Relaxed structures from a DFT study of AlF3 adsorbed on Al/Rh-terminated RhAl(110)

They can include metastable forms and reference structures, such as a clean host or a free molecule. Learned potentials proposed many of the starting structures, and made any amorphous part.

A slab (Al33F3Rh32), relaxed in rev-vdW-DF2 with the first 32 atoms held:
68
Lattice="10.3569 0 0 -3.4523 9.7646 0 0 0 22.5" pbc="T T F"
Rh 0.863 1.221 6
Al 3.452 1.221 6
Rh 6.042 1.221 6
Al 8.631 1.221 6
Al 0 3.662 6
Rh 2.589 3.662 6
Al 5.178 3.662 6
Rh 7.768 3.662 6
Rh -0.863 6.103 6
Al 1.726 6.103 6
Rh 4.315 6.103 6
Al 6.905 6.103 6
Al -1.726 8.544 6
Rh 0.863 8.544 6
Al 3.452 8.544 6
Rh 6.042 8.544 6
Al 0 0 8.114
Rh 2.589 0 8.114
Al 5.178 0 8.114
Rh 7.768 0 8.114
Rh -0.863 2.441 8.114
Al 1.726 2.441 8.114
Rh 4.315 2.441 8.114
Al 6.905 2.441 8.114
Al -1.726 4.882 8.114
Rh 0.863 4.882 8.114
Al 3.452 4.882 8.114
Rh 6.042 4.882 8.114
Rh -2.589 7.324 8.114
Al 0 7.324 8.114
Rh 2.589 7.324 8.114
Al 5.179 7.324 8.114
Rh 0.872 1.214 10.178
Al 3.453 1.22 10.243
Rh 6.045 1.223 10.202
Al 8.625 1.225 10.239
Al 5.175 3.646 10.236
Al -0.007 3.666 10.239
Rh 2.588 3.664 10.182
Rh 7.762 3.666 10.21
Rh -0.864 6.099 10.202
Al 1.731 6.108 10.236
Rh 4.319 6.1 10.17
Al 6.918 6.111 10.236
Al -1.725 8.544 10.243
Rh 0.855 8.55 10.185
Al 3.449 8.538 10.236
Rh 6.039 8.544 10.182
Rh -0.856 2.436 12.217
Rh 4.307 2.443 12.239
Rh 0.878 4.891 12.235
Rh 2.587 7.325 12.237
Rh 7.763 7.331 12.239
Rh 4.312 9.748 12.235
Rh 2.584 0.004 12.253
Rh 6.022 4.896 12.25
Al 1.726 2.45 12.413
Al 0.004 7.328 12.428
Al 1.724 9.759 12.428
Al 6.897 9.762 12.413
Al 3.478 4.904 12.461
Al 5.166 7.292 12.461
Al 6.903 2.412 12.639
Al -1.699 4.893 12.639
F 6.841 2.685 14.535
F 8.379 4.862 14.535
Al 6.604 4.484 14.583
F 5.933 4.956 16.023

A slab (Al33F3Rh32), relaxed in rev-vdW-DF2 with the first 32 atoms held:
68
Lattice="10.3569 0 0 -3.4523 9.7646 0 0 0 22.5" pbc="T T F"
Rh 0.863 1.221 6
Al 3.452 1.221 6
Rh 6.042 1.221 6
Al 8.631 1.221 6
Al 0 3.662 6
Rh 2.589 3.662 6
Al 5.178 3.662 6
Rh 7.768 3.662 6
Rh -0.863 6.103 6
Al 1.726 6.103 6
Rh 4.315 6.103 6
Al 6.905 6.103 6
Al -1.726 8.544 6
Rh 0.863 8.544 6
Al 3.452 8.544 6
Rh 6.042 8.544 6
Al 0 0 8.114
Rh 2.589 0 8.114
Al 5.178 0 8.114
Rh 7.768 0 8.114
Rh -0.863 2.441 8.114
Al 1.726 2.441 8.114
Rh 4.315 2.441 8.114
Al 6.905 2.441 8.114
Al -1.726 4.882 8.114
Rh 0.863 4.882 8.114
Al 3.452 4.882 8.114
Rh 6.042 4.882 8.114
Rh -2.589 7.324 8.114
Al 0 7.324 8.114
Rh 2.589 7.324 8.114
Al 5.179 7.324 8.114
Rh 0.87 1.221 10.187
Rh 6.044 1.216 10.192
Al 8.633 1.227 10.246
Al 5.158 3.633 10.205
Rh 2.584 3.663 10.192
Rh 7.764 3.665 10.177
Rh -0.861 6.096 10.195
Al 1.731 6.107 10.246
Rh 4.319 6.101 10.177
Al 6.911 6.113 10.235
Rh 6.035 8.544 10.195
Al -1.722 8.55 10.231
Rh 0.861 8.551 10.187
Al 3.453 1.221 10.25
Al -0.01 3.667 10.251
Al 3.461 8.537 10.251
Rh 4.32 2.447 12.246
Rh -0.866 2.463 12.246
Rh 6.027 4.861 12.21
Rh -2.58 7.335 12.207
Rh 2.611 7.328 12.246
Rh 2.589 0 12.253
Rh 0.854 4.891 12.253
Rh 4.327 9.758 12.253
Al 5.189 0.005 12.426
Al 10.348 0.013 12.411
Al 1.727 2.453 12.426
Al 6.924 2.47 12.444
Al 3.473 4.91 12.444
Al 0.016 7.32 12.412
Al 8.62 4.878 12.745
Al 5.178 7.31 12.744
Al 6.34 5.305 14.569
F 8.16 5.259 14.597
F 5.69 7.005 14.597
F 5.83 4.583 15.973

A slab (Al33F3Rh32), relaxed in rev-vdW-DF2 with the first 32 atoms held:
68
Lattice="10.3569 0 0 -3.4523 9.7646 0 0 0 22.5" pbc="T T F"
Rh 0.863 1.221 6
Al 3.452 1.221 6
Rh 6.042 1.221 6
Al 8.631 1.221 6
Al 0 3.662 6
Rh 2.589 3.662 6
Al 5.178 3.662 6
Rh 7.768 3.662 6
Rh -0.863 6.103 6
Al 1.726 6.103 6
Rh 4.315 6.103 6
Al 6.905 6.103 6
Al -1.726 8.544 6
Rh 0.863 8.544 6
Al 3.452 8.544 6
Rh 6.042 8.544 6
Al 0 0 8.114
Rh 2.589 0 8.114
Al 5.178 0 8.114
Rh 7.768 0 8.114
Rh -0.863 2.441 8.114
Al 1.726 2.441 8.114
Rh 4.315 2.441 8.114
Al 6.905 2.441 8.114
Al -1.726 4.882 8.114
Rh 0.863 4.882 8.114
Al 3.452 4.882 8.114
Rh 6.042 4.882 8.114
Rh -2.589 7.324 8.114
Al 0 7.324 8.114
Rh 2.589 7.324 8.114
Al 5.179 7.324 8.114
Rh 0.87 1.221 10.195
Rh 6.044 1.214 10.187
Al 8.626 1.214 10.231
Al -0.006 3.652 10.236
Rh 2.585 3.664 10.177
Al 5.173 3.657 10.246
Rh 7.766 3.668 10.195
Rh -0.86 6.099 10.178
Al 1.746 6.131 10.205
Rh 4.32 6.102 10.192
Al -1.728 8.538 10.246
Rh 0.86 8.548 10.192
Rh 6.034 8.544 10.187
Al 3.444 1.228 10.251
Al 6.914 6.097 10.25
Al 3.452 8.543 10.25
Rh 4.293 2.437 12.246
Rh 9.485 2.429 12.207
Rh 0.879 4.902 12.211
Rh 2.585 7.317 12.246
Rh 7.771 7.302 12.246
Rh 2.578 0.006 12.253
Rh 7.767 0 12.253
Rh 6.05 4.874 12.253
Al 6.889 2.445 12.412
Al 3.432 4.854 12.444
Al -0.02 7.295 12.443
Al 5.177 7.312 12.426
Al -3.444 9.751 12.411
Al 1.715 9.76 12.426
Al 1.727 2.453 12.745
Al -1.715 4.886 12.744
F 1.212 2.756 14.598
F -1.258 4.505 14.598
Al 0.561 4.455 14.571
F 1.072 5.177 15.974

A slab (Al33F3Rh32), relaxed in rev-vdW-DF2 with the first 32 atoms held:
68
Lattice="10.3569 0 0 -3.4523 9.7646 0 0 0 22.5" pbc="T T F"
Rh 0.863 1.221 6
Al 3.452 1.221 6
Rh 6.042 1.221 6
Al 8.631 1.221 6
Al 0 3.662 6
Rh 2.589 3.662 6
Al 5.178 3.662 6
Rh 7.768 3.662 6
Rh -0.863 6.103 6
Al 1.726 6.103 6
Rh 4.315 6.103 6
Al 6.905 6.103 6
Al -1.726 8.544 6
Rh 0.863 8.544 6
Al 3.452 8.544 6
Rh 6.042 8.544 6
Al 0 0 8.114
Rh 2.589 0 8.114
Al 5.178 0 8.114
Rh 7.768 0 8.114
Rh -0.863 2.441 8.114
Al 1.726 2.441 8.114
Rh 4.315 2.441 8.114
Al 6.905 2.441 8.114
Al -1.726 4.882 8.114
Rh 0.863 4.882 8.114
Al 3.452 4.882 8.114
Rh 6.042 4.882 8.114
Rh -2.589 7.324 8.114
Al 0 7.324 8.114
Rh 2.589 7.324 8.114
Al 5.179 7.324 8.114
Rh 0.856 1.221 10.195
Al 3.457 1.227 10.231
Rh 6.039 1.228 10.187
Al 0.002 3.669 10.246
Rh 2.596 3.662 10.187
Rh 7.77 3.658 10.193
Rh -0.867 6.106 10.177
Rh 4.311 6.104 10.192
Al 6.884 6.075 10.206
Rh 0.865 8.538 10.195
Al 3.457 8.548 10.246
Rh 6.046 8.542 10.177
Al -1.719 8.554 10.235
Al 8.639 1.213 10.251
Al 5.179 3.663 10.25
Al 1.716 6.109 10.251
Rh 2.598 0.012 12.207
Rh 7.789 0.004 12.246
Rh 0.86 4.905 12.247
Rh 6.045 4.888 12.246
Rh 7.754 7.304 12.211
Rh -0.852 2.437 12.253
Rh 4.316 2.442 12.253
Rh 2.58 7.333 12.254
Al 6.916 2.446 12.426
Al 1.718 2.455 12.412
Al -1.707 4.912 12.444
Al 3.453 4.895 12.426
Al 5.2 7.352 12.445
Al 1.741 9.762 12.412
Al -0.01 7.319 12.746
Al 6.904 9.755 12.743
F -0.47 7.702 14.598
Al -2.289 7.755 14.571
F -2.938 9.454 14.595
F 7.561 7.037 15.978

A slab (Al33F3Rh32), relaxed in rev-vdW-DF2 with the first 32 atoms held:
68
Lattice="10.3569 0 0 -3.4523 9.7646 0 0 0 22.5" pbc="T T F"
Rh 0.863 1.221 6
Al 3.452 1.221 6
Rh 6.042 1.221 6
Al 8.631 1.221 6
Al 0 3.662 6
Rh 2.589 3.662 6
Al 5.178 3.662 6
Rh 7.768 3.662 6
Rh -0.863 6.103 6
Al 1.726 6.103 6
Rh 4.315 6.103 6
Al 6.905 6.103 6
Al -1.726 8.544 6
Rh 0.863 8.544 6
Al 3.452 8.544 6
Rh 6.042 8.544 6
Al 0 0 8.114
Rh 2.589 0 8.114
Al 5.178 0 8.114
Rh 7.768 0 8.114
Rh -0.863 2.441 8.114
Al 1.726 2.441 8.114
Rh 4.315 2.441 8.114
Al 6.905 2.441 8.114
Al -1.726 4.882 8.114
Rh 0.863 4.882 8.114
Al 3.452 4.882 8.114
Rh 6.042 4.882 8.114
Rh -2.589 7.324 8.114
Al 0 7.324 8.114
Rh 2.589 7.324 8.114
Al 5.179 7.324 8.114
Rh 0.873 1.214 10.178
Al 3.454 1.22 10.243
Rh 6.045 1.223 10.203
Al 8.625 1.225 10.239
Al 5.176 3.646 10.236
Al -0.006 3.666 10.239
Rh 2.589 3.663 10.182
Rh 7.762 3.666 10.209
Rh -0.864 6.099 10.203
Al 1.731 6.108 10.236
Rh 4.319 6.1 10.17
Al 6.918 6.111 10.236
Al -1.725 8.543 10.243
Rh 0.855 8.55 10.186
Al 3.449 8.538 10.236
Rh 6.04 8.544 10.182
Rh -0.855 2.436 12.217
Rh 4.308 2.443 12.24
Rh 0.878 4.89 12.235
Rh 2.588 7.325 12.237
Rh 7.763 7.33 12.24
Rh 4.313 9.748 12.236
Rh 2.584 0.003 12.253
Rh 6.022 4.896 12.252
Al 1.726 2.449 12.414
Al 0.004 7.326 12.428
Al 1.724 9.76 12.428
Al 6.897 9.762 12.413
Al 3.477 4.904 12.461
Al 5.166 7.292 12.46
Al 6.906 2.414 12.64
Al -1.699 4.891 12.64
F 6.843 2.682 14.534
F 8.381 4.861 14.535
Al 6.605 4.482 14.585
F 5.942 4.95 16.029
